Relaxed structures: P213 RhSi(110) on Fm-3m SrF2(110)

3 cells of RhSi(110) on 4 of SrF2(110), with [1-11] along [1-10]; the film is strained by +0.8% and +0.8% in the plane and −0.4% along its normal. The learned potential PET-MAD placed the film on the substrate, for up to three pairs of terminations. DFT then relaxed up to 6 Å on each side of the interface, with the rest of the substrate held and the rest of the film rigid, and the same atoms of each slab alone.

The interface (72 F, 48 Rh, 48 Si and 36 Sr atoms), relaxed in r2SCAN+rVV10:
204
Lattice="8.1655 0 0 0 11.5477 0 0 0 44.8" pbc="T T F"
F 2.042 1.354 6.879
F 6.125 1.354 6.879
F 2.042 4.419 6.871
F 6.125 4.419 6.871
F 2.042 7.128 6.879
F 6.125 7.128 6.879
F 2.042 10.193 6.871
F 6.125 10.193 6.871
Sr 0 0 7.006
Sr 4.083 0 7.006
Sr 0 5.774 7.006
Sr 4.083 5.774 7.006
Sr 2.04 2.887 8.831
Sr 6.123 2.887 8.831
Sr 2.04 8.661 8.831
Sr 6.123 8.661 8.831
F 0.001 1.447 8.918
F 4.084 1.447 8.918
F 0.001 4.326 8.917
F 4.083 4.326 8.917
F 0.001 7.221 8.918
F 4.084 7.221 8.918
F 0.001 10.1 8.917
F 4.083 10.1 8.917
F 2.042 1.446 10.921
F 6.125 1.446 10.921
F 2.042 4.326 10.919
F 6.125 4.326 10.919
F 2.042 7.22 10.921
F 6.125 7.22 10.921
F 2.042 10.1 10.919
F 6.125 10.1 10.919
Sr -0.001 0 10.955
Sr 4.082 0 10.955
Sr -0.001 5.774 10.955
Sr 4.082 5.774 10.955
F 0 1.444 12.976
F 4.083 1.444 12.976
Sr 2.041 2.887 12.976
Sr 6.124 2.887 12.976
F 0 4.33 12.976
F 4.083 4.33 12.976
F 0 7.217 12.976
F 4.083 7.217 12.976
Sr 2.041 8.661 12.976
Sr 6.124 8.661 12.976
F 0 10.104 12.976
F 4.083 10.104 12.976
Sr 0 0 15.018
Sr 4.083 0 15.018
F 2.041 1.444 15.018
F 6.124 1.444 15.018
F 2.041 4.33 15.018
F 6.124 4.33 15.018
Sr 0 5.774 15.018
Sr 4.083 5.774 15.018
F 2.041 7.217 15.018
F 6.124 7.217 15.018
F 2.041 10.104 15.018
F 6.124 10.104 15.018
F 0 1.444 17.059
F 4.083 1.444 17.059
Sr 2.041 2.887 17.059
Sr 6.124 2.887 17.059
F 0 4.33 17.059
F 4.083 4.33 17.059
F 0 7.217 17.059
F 4.083 7.217 17.059
Sr 2.041 8.661 17.059
Sr 6.124 8.661 17.059
F 0 10.104 17.059
F 4.083 10.104 17.059
F 6.115 1.431 19.049
Sr 0.001 0.001 19.098
F 2.035 1.404 19.056
F 2.056 4.344 19.05
F 6.125 4.369 19.058
Sr 0.001 5.773 19.077
Sr 4.097 5.779 19.117
F 6.131 7.253 19.104
F 2.03 10.066 19.104
Sr 4.072 11.539 19.078
F 2.054 7.223 19.16
F 6.125 10.096 19.154
F 4.122 1.45 21.034
F 0.088 4.293 21.024
F 8.074 1.471 21.059
Sr 2.054 2.818 21.101
Sr 6.104 2.957 21.096
F 4.024 4.329 21.093
F 8.09 7.21 21.192
Sr 2.039 8.601 21.169
Sr 6.141 8.712 21.167
F 0.096 10.125 21.229
F 3.968 10.086 21.182
F 4.235 7.194 21.273
F 6.182 4.737 22.744
F 1.975 1.089 22.799
F 6.038 1.52 23.046
Sr 0.213 5.614 23.041
F 2.11 7.085 23.008
F 6.076 10.216 23.018
Sr 4.119 0.095 23.072
Sr 7.962 0.173 23.128
F 2.11 4.228 23.078
Sr 4.036 5.621 23.234
F 1.772 10.13 23.834
F 6.44 7.156 23.969
Si 4.189 2.776 25.541
Si 1.624 10.348 25.547
Si 6.761 6.755 25.608
Rh 6.077 4.405 26.074
Si 5.779 0.446 26.22
Rh 3.322 0.488 26.16
Si 0.341 4.25 26.19
Rh 0.571 8.149 26.151
Si 3.033 8.075 26.198
Rh 7.576 2.033 26.791
Rh 2.1 5.838 26.781
Rh 4.818 9.706 26.764
Rh 7.718 10.7 26.831
Rh 2.235 2.973 26.998
Rh 4.893 6.843 27.001
Si 1.322 0.802 27.54
Si 4.065 4.64 27.519
Si 6.785 8.556 27.513
Rh 4.924 2.278 27.77
Rh 7.608 6.115 27.787
Rh 2.195 9.939 27.786
Si 6.817 3.778 28.283
Si 1.374 7.569 28.322
Si 4.109 11.436 28.322
Si 6.848 0.865 28.723
Si 1.39 4.683 28.724
Si 4.122 8.535 28.719
Si 3.087 2.437 29.33
Rh 0.591 2.453 29.341
Rh 3.323 6.286 29.332
Si 0.382 10.125 29.347
Rh 6.091 10.162 29.285
Si 5.812 6.275 29.369
Rh 2.23 0.135 29.97
Rh 4.959 3.978 29.987
Rh 7.683 7.84 29.975
Rh 4.949 1.097 30.334
Rh 7.678 4.953 30.35
Rh 2.245 8.801 30.353
Rh 7.68 0.324 30.958
Si 6.841 2.7 30.954
Rh 2.236 4.173 30.958
Si 1.398 6.549 30.954
Rh 4.958 8.023 30.958
Si 4.12 10.399 30.954
Si 1.393 1.841 31.566
Si 4.114 5.691 31.566
Si 6.836 9.54 31.566
Si 4.107 2.807 32
Si 6.829 6.656 32
Si 1.385 10.505 32
Rh 3.306 0.526 32.607
Si 5.834 0.532 32.612
Si 0.391 4.381 32.612
Rh 6.028 4.375 32.607
Rh 0.584 8.224 32.607
Si 3.113 8.23 32.612
Rh 7.668 2.072 33.213
Rh 2.224 5.922 33.213
Rh 4.946 9.771 33.213
Rh 2.224 3.036 33.57
Rh 4.946 6.885 33.57
Rh 7.668 10.735 33.57
Si 1.393 0.75 34.224
Rh 4.947 2.272 34.219
Si 4.115 4.6 34.224
Rh 7.669 6.122 34.219
Si 6.837 8.449 34.224
Rh 2.225 9.971 34.219
Si 6.804 3.76 34.837
Si 1.36 7.609 34.837
Si 4.082 11.459 34.837
Si 6.831 0.84 35.254
Si 1.387 4.689 35.254
Si 4.109 8.538 35.254
Rh 0.629 2.393 35.767
Rh 3.351 6.242 35.767
Rh 6.073 10.092 35.767
Si 3.163 2.414 36.067
Si 5.884 6.263 36.067
Si 0.441 10.112 36.067
Rh 2.223 0.129 36.588
Rh 4.945 3.978 36.588
Rh 7.667 7.828 36.588
Rh 4.95 0.982 36.765
Rh 7.672 4.832 36.765
Rh 2.228 8.681 36.765
Si 6.773 2.628 37.346
Si 1.329 6.478 37.346
Si 4.051 10.327 37.346
Rh 7.665 0.375 37.447
Rh 2.221 4.225 37.447
Rh 4.943 8.074 37.447
Si 1.356 1.922 37.973
Si 4.077 5.771 37.973
Si 6.799 9.62 37.973

The strained slab of P213 RhSi(110) alone (48 Rh and 48 Si atoms), relaxed in r2SCAN+rVV10:
96
Lattice="8.1655 0 0 0 11.5477 0 0 0 25.6" pbc="T T F"
Si 4.227 2.763 6.575
Si 6.949 6.612 6.575
Si 1.506 10.462 6.575
Rh 3.354 0.5 7.117
Rh 6.076 4.349 7.117
Rh 0.632 8.198 7.117
Si 5.801 0.407 7.187
Si 0.357 4.256 7.187
Si 3.079 8.106 7.187
Rh 7.57 2.006 7.807
Rh 2.126 5.856 7.807
Rh 4.848 9.705 7.807
Rh 2.241 2.986 7.991
Rh 4.963 6.835 7.991
Rh 7.685 10.685 7.991
Si 1.356 0.804 8.54
Si 4.078 4.653 8.54
Si 6.799 8.502 8.54
Rh 4.914 2.251 8.789
Rh 7.636 6.1 8.789
Rh 2.192 9.949 8.789
Si 6.83 3.741 9.305
Si 1.387 7.59 9.305
Si 4.108 11.439 9.305
Si 6.866 0.822 9.734
Si 1.423 4.671 9.734
Si 4.144 8.521 9.734
Rh 0.622 2.433 10.356
Si 3.103 2.416 10.356
Rh 3.344 6.282 10.356
Si 5.825 6.265 10.356
Si 0.382 10.115 10.356
Rh 6.066 10.132 10.356
Rh 2.254 0.114 10.993
Rh 4.975 3.964 10.993
Rh 7.697 7.813 10.993
Rh 4.977 1.081 11.355
Rh 7.699 4.93 11.355
Rh 2.255 8.78 11.355
Rh 7.7 0.304 11.975
Si 6.862 2.68 11.97
Rh 2.256 4.153 11.975
Si 1.418 6.529 11.97
Rh 4.978 8.003 11.975
Si 4.14 10.378 11.97
Si 1.413 1.821 12.582
Si 4.135 5.67 12.582
Si 6.856 9.52 12.582
Si 4.127 2.787 13.017
Si 6.849 6.636 13.017
Si 1.406 10.485 13.017
Rh 3.326 0.506 13.624
Si 5.854 0.512 13.629
Si 0.411 4.361 13.629
Rh 6.048 4.355 13.624
Rh 0.604 8.204 13.624
Si 3.133 8.21 13.629
Rh 7.688 2.052 14.23
Rh 2.244 5.902 14.23
Rh 4.966 9.751 14.23
Rh 2.244 3.016 14.587
Rh 4.966 6.865 14.587
Rh 7.688 10.714 14.587
Si 1.413 0.73 15.241
Rh 4.967 2.252 15.235
Si 4.135 4.58 15.241
Rh 7.689 6.101 15.235
Si 6.857 8.429 15.241
Rh 2.245 9.951 15.235
Si 6.824 3.74 15.853
Si 1.38 7.589 15.853
Si 4.102 11.438 15.853
Si 6.851 0.82 16.271
Si 1.407 4.669 16.271
Si 4.129 8.518 16.271
Rh 0.649 2.373 16.784
Rh 3.371 6.222 16.784
Rh 6.093 10.072 16.784
Si 3.183 2.394 17.084
Si 5.904 6.243 17.084
Si 0.461 10.092 17.084
Rh 2.244 0.109 17.604
Rh 4.965 3.958 17.604
Rh 7.687 7.808 17.604
Rh 4.97 0.962 17.781
Rh 7.692 4.811 17.781
Rh 2.248 8.661 17.781
Si 6.793 2.608 18.362
Si 1.349 6.457 18.362
Si 4.071 10.307 18.362
Rh 7.685 0.355 18.464
Rh 2.241 4.205 18.464
Rh 4.963 8.054 18.464
Si 1.376 1.902 18.99
Si 4.098 5.751 18.99
Si 6.819 9.6 18.99
